Relaxed structures from a DFT study of NH3 adsorbed on Si-terminated PtSi(011) (axes b < a < c)

They can include metastable forms and reference structures, such as a clean host or a free molecule. Learned potentials proposed many of the starting structures, and made any amorphous part.

A slab (H3NPt48Si48), relaxed in rev-vdW-DF2 with the first 48 atoms held:
100
Lattice="13.2958 0 0 -5.9615 11.8844 0 0 0 22.5" pbc="T T F"
Si 6.135 1.099 6
Si 12.101 1.52 6
Si 1.321 4.07 6
Si 7.286 4.491 6
Si -3.494 7.041 6
Si 2.472 7.462 6
Si 4.988 10.012 6
Si -2.342 10.433 6
Pt 3.877 0.831 6.859
Pt 8.06 2.352 6.859
Pt -0.938 3.802 6.859
Pt 3.245 5.323 6.859
Pt 7.544 6.773 6.859
Pt -1.569 8.294 6.859
Pt 2.729 9.744 6.859
Pt 6.912 11.265 6.859
Pt 10.164 0.376 7.21
Pt 1.167 1.826 7.21
Pt 5.35 3.347 7.21
Pt 9.648 4.797 7.21
Pt 0.535 6.318 7.21
Pt 4.834 7.768 7.21
Pt -4.279 9.289 7.21
Pt 0.019 10.739 7.21
Si 7.906 0.108 8.069
Si 10.422 2.658 8.069
Si 3.091 3.079 8.069
Si 5.607 5.629 8.069
Si -1.723 6.051 8.069
Si 0.793 8.601 8.069
Si 6.758 9.022 8.069
Si -4.021 11.572 8.069
Si 4.608 0.151 9.099
Si 7.124 2.701 9.099
Si -0.206 3.122 9.099
Si 2.31 5.672 9.099
Si 8.275 6.093 9.099
Si -2.505 8.643 9.099
Si 3.461 9.065 9.099
Si 5.977 11.615 9.099
Pt 0.567 0.984 9.958
Pt 4.866 2.433 9.958
Pt 9.049 3.955 9.958
Pt 0.051 5.405 9.958
Pt 4.234 6.926 9.958
Pt 8.533 8.376 9.958
Pt -0.58 9.897 9.958
Pt 3.719 11.347 9.958
Pt 6.954 0.473 10.266
Pt 11.176 1.964 10.261
Pt 2.143 3.438 10.265
Pt 6.364 4.941 10.264
Pt -2.687 6.421 10.275
Pt 1.548 7.91 10.266
Pt 5.81 9.386 10.267
Pt -3.265 10.881 10.265
Si 2.849 1.297 11.125
Si 8.943 1.641 11.123
Si -1.982 4.267 11.082
Si 4.136 4.607 11.131
Si 6.514 7.239 11.124
Si -0.7 7.612 11.101
Si 1.699 10.215 11.125
Si 7.803 10.548 11.12
Si -0.415 1.207 12.281
Si 5.54 1.649 12.294
Si 8.064 4.186 12.3
Si 0.765 4.588 12.259
Si 3.249 7.161 12.282
Si 9.211 7.582 12.284
Si -1.57 10.154 12.289
Si 4.391 10.549 12.291
Pt 10.554 0.972 13.035
Pt 5.734 3.958 13.049
Pt 0.91 6.915 13.031
Pt 5.225 8.365 13.045
Pt 0.409 11.347 13.05
Pt 1.543 2.426 13.075
Pt 10.026 5.395 13.107
Pt -3.894 9.889 13.05
Pt 3.579 0.432 13.207
Pt 7.848 1.895 13.208
Pt -1.246 3.389 13.17
Pt 3.033 4.872 13.227
Pt 7.266 6.368 13.205
Pt -1.785 7.878 13.218
Pt 2.431 9.324 13.2
Pt 6.699 10.805 13.2
Si -0.991 5.696 13.929
Si 1.301 0.156 14.178
Si 3.834 2.716 14.184
Si 9.78 3.115 14.191
Si 4.983 6.118 14.168
Si 7.497 8.658 14.178
Si 0.156 9.104 14.184
Si 2.684 11.624 14.172
N -0.559 5.473 15.812
H 0.302 4.912 15.89
H -1.315 4.984 16.312
H -0.393 6.39 16.25

A slab (H3NPt48Si48), relaxed in rev-vdW-DF2 with the first 48 atoms held:
100
Lattice="13.2958 0 0 -5.9615 11.8844 0 0 0 22.5" pbc="T T F"
Si 6.135 1.099 6
Si 12.101 1.52 6
Si 1.321 4.07 6
Si 7.286 4.491 6
Si -3.494 7.041 6
Si 2.472 7.462 6
Si 4.988 10.012 6
Si -2.342 10.433 6
Pt 3.877 0.831 6.859
Pt 8.06 2.352 6.859
Pt -0.938 3.802 6.859
Pt 3.245 5.323 6.859
Pt 7.544 6.773 6.859
Pt -1.569 8.294 6.859
Pt 2.729 9.744 6.859
Pt 6.912 11.265 6.859
Pt 10.164 0.376 7.21
Pt 1.167 1.826 7.21
Pt 5.35 3.347 7.21
Pt 9.648 4.797 7.21
Pt 0.535 6.318 7.21
Pt 4.834 7.768 7.21
Pt -4.279 9.289 7.21
Pt 0.019 10.739 7.21
Si 7.906 0.108 8.069
Si 10.422 2.658 8.069
Si 3.091 3.079 8.069
Si 5.607 5.629 8.069
Si -1.723 6.051 8.069
Si 0.793 8.601 8.069
Si 6.758 9.022 8.069
Si -4.021 11.572 8.069
Si 4.608 0.151 9.099
Si 7.124 2.701 9.099
Si -0.206 3.122 9.099
Si 2.31 5.672 9.099
Si 8.275 6.093 9.099
Si -2.505 8.643 9.099
Si 3.461 9.065 9.099
Si 5.977 11.615 9.099
Pt 0.567 0.984 9.958
Pt 4.866 2.433 9.958
Pt 9.049 3.955 9.958
Pt 0.051 5.405 9.958
Pt 4.234 6.926 9.958
Pt 8.533 8.376 9.958
Pt -0.58 9.897 9.958
Pt 3.719 11.347 9.958
Pt 6.941 0.479 10.275
Pt 11.177 1.967 10.266
Pt 2.143 3.443 10.267
Pt 6.364 4.939 10.265
Pt -2.675 6.416 10.266
Pt 1.547 7.906 10.261
Pt 5.81 9.38 10.265
Pt -3.264 10.883 10.264
Si 2.847 1.297 11.124
Si 8.929 1.669 11.101
Si -1.968 4.273 11.125
Si 4.136 4.606 11.12
Si 6.516 7.239 11.125
Si -0.685 7.583 11.123
Si 1.685 10.209 11.082
Si 7.803 10.549 11.131
Si -0.418 1.219 12.282
Si 5.544 1.64 12.284
Si 8.059 4.212 12.289
Si 0.724 4.607 12.291
Si 3.253 7.15 12.281
Si 9.207 7.591 12.294
Si -1.564 10.128 12.299
Si 4.433 10.53 12.259
Pt 10.539 0.973 13.031
Pt 1.558 2.423 13.045
Pt 10.038 5.405 13.05
Pt 0.926 6.915 13.035
Pt -3.894 9.9 13.048
Pt 5.735 3.947 13.05
Pt 5.21 8.368 13.075
Pt 0.397 11.337 13.107
Pt 3.599 0.426 13.205
Pt 7.844 1.936 13.218
Pt -1.236 3.382 13.2
Pt 3.032 4.863 13.2
Pt 7.246 6.374 13.207
Pt -1.78 7.837 13.208
Pt 2.422 9.331 13.17
Pt 6.701 10.815 13.226
Si 2.676 11.638 13.929
Si 1.316 0.176 14.168
Si 3.83 2.716 14.178
Si 9.785 3.162 14.184
Si -0.983 5.682 14.172
Si 4.968 6.098 14.178
Si 7.501 8.659 14.184
Si 0.151 9.057 14.19
N 3.108 11.414 15.813
H 3.96 10.839 15.89
H 9.25 0.445 16.248
H 2.345 10.938 16.315
